Relaxed structures: Fm-3m Au(100) on I-4 ZnGa2Te4(100)

8 cells of Au(100) on 1 of ZnGa2Te4(100), with [011] along [010]; the film is strained by +2.8% and +1.7% in the plane and −4.2% along its normal. The learned potential PET-MAD placed the film on the substrate, for up to three pairs of terminations. DFT then relaxed up to 6 Å on each side of the interface, with the rest of the substrate held and the rest of the film rigid, and the same atoms of each slab alone.

The interface (Au48Ga16Te32Zn8), relaxed in r2SCAN+rVV10:
104
Lattice="5.9775 0 0 0 11.8225 0 0 0 50.4" pbc="T T F"
Te 4.536 7.309 7.635
Te 1.435 10.416 7.723
Ga 5.94 8.798 9.141
Zn 3.367 6.391 9.658
Ga 2.614 11.374 9.725
Te 1.415 1.615 10.728
Te 4.578 4.334 10.748
Te 1.5 7.566 10.989
Te 4.485 10.184 10.986
Zn 0.006 0.038 12.371
Ga 3.004 2.971 12.368
Ga 0.007 5.898 12.36
Te 4.397 7.489 13.759
Te 1.596 10.245 13.775
Te 1.393 4.334 13.946
Te 4.569 1.577 13.962
Ga 2.989 0 15.355
Zn 2.989 5.911 15.355
Ga 0 8.867 15.355
Te 1.409 1.577 16.748
Te 4.585 4.334 16.764
Te 4.381 10.245 16.935
Te 1.58 7.489 16.951
Zn 0 0 18.344
Ga 2.989 2.956 18.344
Ga 0 5.911 18.344
Te 4.397 7.489 19.736
Te 1.596 10.245 19.752
Te 4.569 1.577 19.94
Te 1.393 4.334 19.924
Ga 2.989 0 21.332
Zn 2.989 5.911 21.332
Ga 0 8.867 21.332
Te 1.409 1.577 22.725
Te 4.585 4.334 22.741
Te 1.58 7.489 22.928
Te 4.381 10.245 22.913
Zn 0 0 24.321
Ga 2.989 2.956 24.321
Ga 0 5.911 24.321
Te 4.397 7.489 25.714
Te 1.596 10.245 25.73
Te 4.569 1.577 25.917
Te 1.393 4.334 25.901
Ga 0.007 8.831 27.305
Ga 3.032 11.779 27.267
Zn 2.95 5.984 27.368
Te 1.327 1.467 28.524
Te 4.622 4.661 28.907
Te 4.373 10.189 28.893
Te 1.308 7.388 29.048
Ga 2.943 2.962 29.929
Zn 0.576 11.305 30.105
Au 2.053 9.357 30.811
Te 4.511 1.155 31.213
Ga 5.125 6.316 31.162
Te 1.392 4.365 31.547
Au 0.526 7.976 32.75
Au 3.628 8.015 32.673
Au 0.571 10.933 32.662
Au 3.453 10.901 32.712
Au 0.416 2.244 32.969
Au 3.488 5.24 32.998
Au 3.301 2.344 33.268
Au 2.025 9.494 34.731
Au 4.99 9.569 34.748
Au 1.889 0.562 34.849
Au 4.96 0.609 34.802
Au 5.022 6.636 34.809
Au 1.923 6.671 34.85
Au 1.835 3.768 35.004
Au 4.974 3.777 34.958
Au 0.415 2.136 36.823
Au 3.422 2.147 36.799
Au 3.426 5.209 36.829
Au 3.469 8.132 36.816
Au 0.456 8.151 36.79
Au 0.443 11.013 36.828
Au 3.439 11.029 36.789
Au 0.439 5.209 36.898
Au 1.937 0.721 38.796
Au 4.925 0.721 38.796
Au 1.937 3.677 38.796
Au 4.925 3.677 38.796
Au 1.937 6.633 38.796
Au 4.925 6.633 38.796
Au 1.937 9.588 38.796
Au 4.925 9.588 38.796
Au 0.443 2.196 40.786
Au 3.432 2.196 40.786
Au 0.443 5.151 40.786
Au 3.432 5.151 40.786
Au 0.443 8.107 40.786
Au 3.432 8.107 40.786
Au 0.443 11.063 40.786
Au 3.432 11.063 40.786
Au 1.94 0.719 42.737
Au 4.929 0.719 42.737
Au 1.94 3.675 42.737
Au 4.929 3.675 42.737
Au 1.94 6.63 42.737
Au 4.929 6.63 42.737
Au 1.94 9.586 42.737
Au 4.929 9.586 42.737

The strained slab of Fm-3m Au(100) alone (Au48), relaxed in r2SCAN+rVV10:
48
Lattice="5.9775 0 0 0 11.8225 0 0 0 23.04" pbc="T T F"
Au 0.418 2.202 6.589
Au 3.407 2.202 6.589
Au 0.418 5.157 6.589
Au 3.407 5.157 6.589
Au 0.418 8.113 6.589
Au 3.407 8.113 6.589
Au 0.418 11.069 6.589
Au 3.407 11.069 6.589
Au 1.91 0.723 8.537
Au 4.898 0.723 8.537
Au 1.91 3.679 8.537
Au 4.898 3.679 8.537
Au 1.91 6.634 8.537
Au 4.898 6.634 8.537
Au 1.91 9.59 8.537
Au 4.898 9.59 8.537
Au 0.414 2.202 10.529
Au 3.403 2.202 10.529
Au 0.414 5.158 10.529
Au 3.403 5.158 10.529
Au 0.414 8.113 10.529
Au 3.403 8.113 10.529
Au 0.414 11.069 10.529
Au 3.403 11.069 10.529
Au 1.909 0.725 12.51
Au 4.898 0.725 12.51
Au 1.909 3.68 12.51
Au 4.898 3.68 12.51
Au 1.909 6.636 12.51
Au 4.898 6.636 12.51
Au 1.909 9.591 12.51
Au 4.898 9.591 12.51
Au 0.415 2.199 14.5
Au 3.404 2.199 14.5
Au 0.415 5.154 14.5
Au 3.404 5.154 14.5
Au 0.415 8.11 14.5
Au 3.404 8.11 14.5
Au 0.415 11.066 14.5
Au 3.404 11.066 14.5
Au 1.913 0.722 16.451
Au 4.901 0.722 16.451
Au 1.913 3.678 16.451
Au 4.901 3.678 16.451
Au 1.913 6.633 16.451
Au 4.901 6.633 16.451
Au 1.913 9.589 16.451
Au 4.901 9.589 16.451
